Relaxed structures: CaAt2

In CaAt2, every Ca atom was replaced by Mg, Sr or Ba. Each began in the structure of CaAt2, and the atoms and the lattice relaxed within its symmetry.

MgAt2 (P-3m1), relaxed in rev-vdW-DF2 (VASP):
{"group": "P-3m1", "cell": {"a": 4.285, "c": 7.065}, "sites": [["At", "2d", "1/3", "2/3", 0.2488], ["Mg", "1a", 0, 0, 0]]}

MgAt2 (P-3m1), relaxed in r2SCAN+D3(BJ) (VASP):
{"group": "P-3m1", "cell": {"a": 4.272, "c": 7.105}, "sites": [["At", "2d", "1/3", "2/3", 0.2459], ["Mg", "1a", 0, 0, 0]]}

SrAt2 (P-3m1), relaxed in rev-vdW-DF2 (VASP):
{"group": "P-3m1", "cell": {"a": 4.8, "c": 7.246}, "sites": [["At", "2d", "1/3", "2/3", 0.2668], ["Sr", "1a", 0, 0, 0]]}

SrAt2 (P-3m1), relaxed in r2SCAN+D3(BJ) (VASP):
{"group": "P-3m1", "cell": {"a": 4.82, "c": 7.278}, "sites": [["At", "2d", "1/3", "2/3", 0.2642], ["Sr", "1a", 0, 0, 0]]}

BaAt2 (P-3m1), relaxed in rev-vdW-DF2 (VASP):
{"group": "P-3m1", "cell": {"a": 5.125, "c": 7.118}, "sites": [["At", "2d", "1/3", "2/3", 0.2713], ["Ba", "1a", 0, 0, 0]]}

BaAt2 (P-3m1), relaxed in r2SCAN+D3(BJ) (VASP):
{"group": "P-3m1", "cell": {"a": 5.156, "c": 7.166}, "sites": [["At", "2d", "1/3", "2/3", 0.2681], ["Ba", "1a", 0, 0, 0]]}

SrAt2 (P-3m1), held on the lattice of CaAt2, relaxed in HSE06+D3 (VASP):
{"group": "P-3m1", "cell": {"a": 4.59, "c": 7.368}, "sites": [["At", "2d", "1/3", "2/3", 0.2719], ["Sr", "1a", 0, 0, 0]]}

SrAt2 (P-3m1), held on the lattice of CaAt2, relaxed in rev-vdW-DF2 (VASP):
{"group": "P-3m1", "cell": {"a": 4.548, "c": 7.207}, "sites": [["At", "2d", "1/3", "2/3", 0.2804], ["Sr", "1a", 0, 0, 0]]}

SrAt2 (P-3m1), held on the lattice of CaAt2, relaxed in r2SCAN+D3(BJ) (VASP):
{"group": "P-3m1", "cell": {"a": 4.564, "c": 7.239}, "sites": [["At", "2d", "1/3", "2/3", 0.2781], ["Sr", "1a", 0, 0, 0]]}
